Relaxed structures: Pm-3m PrMg(100) on C2/m As2Te3(100)

5 cells of PrMg(100) on 2 of As2Te3(100), with [010] along [010]; the film is strained by +2.9% and +2.5% in the plane and −5.3% along its normal. The learned potential PET-MAD placed the film on the substrate, for up to three pairs of terminations. DFT then relaxed up to 6 Å on each side of the interface, with the rest of the substrate held and the rest of the film rigid, and the same atoms of each slab alone.

The interface (32 As, 15 Mg, 15 Pr and 48 Te atoms), relaxed in r2SCAN+rVV10:
110
Lattice="4.0217 0 0 0 20.045 0 0 0 53.76" pbc="T T F"
Te 2.009 5.13 6.976
Te 2.009 15.152 6.976
As 4.021 6.503 8.175
As 4.021 16.526 8.175
Te 4.013 1.828 8.389
Te 4.013 11.85 8.389
As 2.002 3.485 9.515
As 2.002 13.507 9.515
Te 2.004 8.779 9.823
Te 2.004 18.802 9.823
Te 4.019 5.363 10.54
Te 4.019 15.385 10.54
As 4.012 0.605 10.851
As 4.012 10.628 10.851
Te 2.004 2.265 11.97
Te 2.004 12.288 11.97
As 2.011 7.554 12.146
As 2.011 17.576 12.146
Te 0 8.959 13.353
Te 0 18.982 13.353
Te 0 4.615 14.345
Te 0 14.637 14.345
As 2.011 6.02 15.552
As 2.011 16.042 15.552
Te 2.011 1.298 15.727
Te 2.011 11.32 15.727
As 0 2.949 16.837
As 0 12.971 16.837
Te 0 8.182 17.106
Te 0 18.204 17.106
Te 2.011 4.8 17.894
Te 2.011 14.823 17.894
As 2.011 0.011 18.164
As 2.011 10.034 18.164
Te 0 1.662 19.273
Te 0 11.685 19.273
As 0 6.962 19.449
As 0 16.985 19.449
Te 2.011 8.367 20.656
Te 2.011 18.39 20.656
Te 2.011 4.023 21.647
Te 2.011 14.046 21.647
As 0 5.428 22.854
As 0 15.45 22.854
Te 0 0.706 23.03
Te 0 10.728 23.03
As 2.011 2.357 24.139
As 2.011 12.379 24.139
Te 2.011 7.59 24.409
Te 2.011 17.612 24.409
Te 0 4.208 25.197
Te 0 14.231 25.197
As 0 9.442 25.467
As 0 19.464 25.467
Te 2.011 1.07 26.576
Te 2.011 11.093 26.576
As 2.011 6.37 26.751
As 2.011 16.393 26.751
Te 0 7.775 27.959
Te 0 17.798 27.959
Te 0 3.431 28.95
Te 0 13.454 28.95
As 2.003 4.929 29.959
Te 2.013 9.643 30.206
As 2.01 14.622 30.253
Te 2.008 0.265 30.732
As 4.019 1.99 31.191
As 0.005 10.944 31.533
Te 0.012 6.399 32.1
Te 4.017 16.757 32.212
As 2.02 8.203 32.399
Te 2.01 13.033 32.413
As 2.007 17.96 33.656
Pr 4.018 14.335 34.532
Te 2.001 2.24 34.815
As 4.011 4.005 35.136
As 2.006 16.356 35.51
Te 4.014 19.694 35.459
Te 2.004 12.238 35.986
Te 2.003 7.887 36.087
Pr 4.014 10.118 36.99
Pr 4.012 2.08 37.449
Pr 4.014 5.924 37.45
Pr 4.015 17.304 37.474
Te 2.003 14.86 38.58
Mg 2.003 12.044 39.119
Mg 2.003 8.246 39.259
Mg 2.002 0.029 39.531
Mg 2.002 4.272 39.569
Mg 2.003 16.951 40.227
Pr 4.013 14.362 41.148
Pr 4.013 10.293 41.236
Pr 4.012 2.34 41.397
Pr 4.013 6.4 41.372
Pr 4.013 18.67 41.744
Mg 2.002 0.421 43.306
Mg 2.002 4.43 43.306
Mg 2.002 8.439 43.306
Mg 2.002 12.448 43.306
Mg 2.002 16.456 43.306
Pr 4.01 2.424 45.244
Pr 4.01 6.433 45.244
Pr 4.01 10.442 45.244
Pr 4.01 14.451 45.244
Pr 4.01 18.46 45.244
Mg 2.001 0.416 47.179
Mg 2.001 4.425 47.179
Mg 2.001 8.434 47.179
Mg 2.001 12.443 47.179
Mg 2.001 16.452 47.179

The strained slab of Pm-3m PrMg(100) alone (15 Mg and 15 Pr atoms), relaxed in r2SCAN+rVV10:
30
Lattice="4.0217 0 0 0 20.045 0 0 0 23.04" pbc="T T F"
Pr 3.853 1.688 6.79
Pr 3.853 5.697 6.79
Pr 3.853 9.706 6.79
Pr 3.853 13.715 6.79
Pr 3.853 17.724 6.79
Mg 1.844 3.694 8.587
Mg 1.844 7.703 8.587
Mg 1.844 11.712 8.587
Mg 1.844 15.721 8.587
Mg 1.844 19.73 8.587
Pr 3.853 1.691 10.475
Pr 3.853 5.7 10.475
Pr 3.853 9.709 10.475
Pr 3.853 13.718 10.475
Pr 3.853 17.727 10.475
Mg 1.846 3.695 12.377
Mg 1.846 7.704 12.377
Mg 1.846 11.713 12.377
Mg 1.846 15.722 12.377
Mg 1.846 19.73 12.377
Pr 3.855 1.689 14.316
Pr 3.855 5.698 14.316
Pr 3.855 9.707 14.316
Pr 3.855 13.716 14.316
Pr 3.855 17.725 14.316
Mg 1.846 3.69 16.25
Mg 1.846 7.699 16.25
Mg 1.846 11.708 16.25
Mg 1.846 15.717 16.25
Mg 1.846 19.726 16.25

The interface (32 As, 15 Mg, 15 Pr and 48 Te atoms), relaxed in r2SCAN+rVV10:
110
Lattice="4.0217 0 0 0 20.045 0 0 0 53.76" pbc="T T F"
Te 2.009 5.13 7.163
Te 2.009 15.152 7.163
As 4.021 6.503 8.362
As 4.021 16.526 8.362
Te 4.013 1.828 8.576
Te 4.013 11.85 8.576
As 2.002 3.485 9.703
As 2.002 13.507 9.703
Te 2.004 8.779 10.01
Te 2.004 18.802 10.01
Te 4.019 5.363 10.727
Te 4.019 15.385 10.727
As 4.012 0.605 11.038
As 4.012 10.628 11.038
Te 2.004 2.265 12.158
Te 2.004 12.288 12.158
As 2.011 7.554 12.333
As 2.011 17.576 12.333
Te 0 8.959 13.54
Te 0 18.982 13.54
Te 0 4.615 14.532
Te 0 14.637 14.532
As 2.011 6.02 15.739
As 2.011 16.042 15.739
Te 2.011 1.298 15.915
Te 2.011 11.32 15.915
As 0 2.949 17.024
As 0 12.971 17.024
Te 0 8.182 17.294
Te 0 18.204 17.294
Te 2.011 4.8 18.081
Te 2.011 14.823 18.081
As 2.011 0.011 18.351
As 2.011 10.034 18.351
Te 0 1.662 19.46
Te 0 11.685 19.46
As 0 6.962 19.636
As 0 16.985 19.636
Te 2.011 8.367 20.843
Te 2.011 18.39 20.843
Te 2.011 4.023 21.834
Te 2.011 14.046 21.834
As 0 5.428 23.042
As 0 15.45 23.042
Te 0 0.706 23.217
Te 0 10.728 23.217
As 2.011 2.357 24.326
As 2.011 12.379 24.326
Te 2.011 7.59 24.596
Te 2.011 17.612 24.596
Te 0 4.208 25.384
Te 0 14.231 25.384
As 0 9.442 25.654
As 0 19.464 25.654
Te 2.011 1.07 26.763
Te 2.011 11.093 26.763
As 2.011 6.37 26.939
As 2.011 16.393 26.939
Te 0 7.775 28.146
Te 0 17.798 28.146
Te 0 3.431 29.137
Te 0 13.454 29.137
As 2.008 4.99 29.871
As 1.779 15.086 30.265
Te 1.969 0.045 30.445
Te 1.574 10.997 31.13
As 3.921 1.53 31.532
As 2.948 13.218 31.541
Te 0.079 16.437 31.987
Te 0.213 7.939 32.546
As 1.826 18.355 32.737
As 2.193 9.572 33.265
Te 0.018 19.948 33.909
Te 2.149 2.723 34.084
As 0.126 4.502 34.333
Te 2.006 13.483 34.783
As 4.006 15.257 35.178
Te 2.156 6.644 36.243
Te 2.066 17.802 36.246
Te 0.087 10.617 36.328
Mg 0.24 1.503 36.41
Mg 0.148 4.632 37.012
Mg 0.092 13.281 37.17
Mg 0.137 8.171 37.478
Mg 0.07 16.437 37.605
Pr 2.116 10.741 38.851
Pr 2.114 18.847 39.163
Pr 2.162 2.588 39.253
Pr 2.147 6.4 39.437
Pr 2.106 14.675 39.602
Mg 0.123 8.69 40.916
Mg 0.109 12.493 41.136
Mg 0.107 16.835 41.089
Mg 0.124 0.621 41.212
Mg 0.13 4.505 41.264
Pr 2.13 2.611 43.039
Pr 2.13 6.62 43.039
Pr 2.13 10.629 43.039
Pr 2.13 14.638 43.039
Pr 2.13 18.647 43.039
Mg 0.122 0.605 44.926
Mg 0.122 4.614 44.926
Mg 0.122 8.623 44.926
Mg 0.122 12.632 44.926
Mg 0.122 16.641 44.926
Pr 2.13 2.607 46.711
Pr 2.13 6.616 46.711
Pr 2.13 10.625 46.711
Pr 2.13 14.634 46.711
Pr 2.13 18.643 46.711

The strained slab of Pm-3m PrMg(100) alone (15 Mg and 15 Pr atoms), relaxed in r2SCAN+rVV10:
30
Lattice="4.0217 0 0 0 20.045 0 0 0 23.04" pbc="T T F"
Mg 0.021 0.668 6.835
Mg 0.021 8.463 6.842
Mg 0.021 12.85 6.846
Mg 0.021 4.702 6.862
Mg 0.021 16.549 6.858
Pr 2.032 10.651 8.712
Pr 2.032 2.632 8.784
Pr 2.032 6.634 8.832
Pr 2.032 14.667 8.842
Pr 2.032 18.671 8.758
Mg 0.021 0.62 10.667
Mg 0.021 4.617 10.698
Mg 0.021 8.687 10.666
Mg 0.021 12.611 10.67
Mg 0.021 16.699 10.691
Pr 2.031 2.634 12.59
Pr 2.031 6.643 12.59
Pr 2.031 10.652 12.59
Pr 2.031 14.661 12.59
Pr 2.031 18.67 12.59
Mg 0.023 0.628 14.477
Mg 0.023 4.637 14.477
Mg 0.023 8.646 14.477
Mg 0.023 12.655 14.477
Mg 0.023 16.664 14.477
Pr 2.031 2.63 16.261
Pr 2.031 6.639 16.261
Pr 2.031 10.648 16.261
Pr 2.031 14.657 16.261
Pr 2.031 18.666 16.261
